Relaxed structures: R32 Ni3Se2(01-12) on F-43m BN(110)

3 cells of Ni3Se2(01-12) on 8 of BN(110), with [2-201] along [001]; the film is strained by −0.5% and −1.1% in the plane and +0.8% along its normal. The learned potential PET-MAD placed the film on the substrate, for up to three pairs of terminations. DFT then relaxed up to 6 Å on each side of the interface, with the rest of the substrate held and the rest of the film rigid, and the same atoms of each slab alone.

The strained slab of R32 Ni3Se2(01-12) alone (36 Ni and 24 Se atoms), relaxed in r2SCAN+rVV10:
60
Lattice="0 7.2211 0 -10.2122 0 0 0 0 25.6" pbc="T T F"
Se -9.459 1.72 6.87
Se -2.65 4.127 6.87
Se -6.054 6.534 6.87
Ni -7.437 0.971 7.668
Ni -0.628 3.378 7.668
Ni -4.033 5.785 7.668
Ni -0.733 1.096 8.495
Ni -4.137 3.503 8.495
Ni -7.541 5.91 8.495
Ni -8.924 2.375 9.076
Ni -2.116 4.782 9.076
Ni -5.52 7.189 9.076
Se -4.126 1.664 9.753
Se -7.53 4.071 9.753
Se -0.722 6.478 9.753
Se -7.641 0.59 9.936
Se -0.833 2.997 9.936
Se -4.237 5.405 9.936
Ni -2.024 1.103 10.59
Ni -5.428 3.51 10.59
Ni -8.832 5.917 10.59
Ni -5.856 1.133 11.309
Ni -9.26 3.54 11.309
Ni -2.452 5.947 11.309
Ni -3.745 2.306 12.03
Ni -7.149 4.713 12.03
Ni -0.341 7.12 12.03
Se -9.215 1.683 12.75
Se -2.407 4.09 12.75
Se -5.811 6.497 12.75
Se -2.469 0.524 12.846
Se -5.873 2.931 12.846
Se -9.277 5.338 12.846
Ni -7.109 1.082 13.561
Ni -0.301 3.489 13.561
Ni -3.705 5.896 13.561
Ni -0.703 1.093 14.293
Ni -4.107 3.5 14.293
Ni -7.511 5.907 14.293
Ni -8.808 2.299 15.011
Ni -2 4.706 15.011
Ni -5.404 7.113 15.011
Se -4.011 1.632 15.692
Se -7.415 4.039 15.692
Se -0.607 6.446 15.692
Se -7.569 0.51 15.835
Se -0.761 2.917 15.835
Se -4.165 5.324 15.835
Ni -1.862 1.054 16.543
Ni -5.266 3.462 16.543
Ni -8.671 5.869 16.543
Ni -5.855 1.138 17.105
Ni -9.259 3.545 17.105
Ni -2.451 5.952 17.105
Ni -3.703 1.907 17.942
Ni -7.107 4.314 17.942
Ni -0.299 6.721 17.942
Se -2.28 0.313 18.777
Se -5.684 2.72 18.777
Se -9.089 5.127 18.777
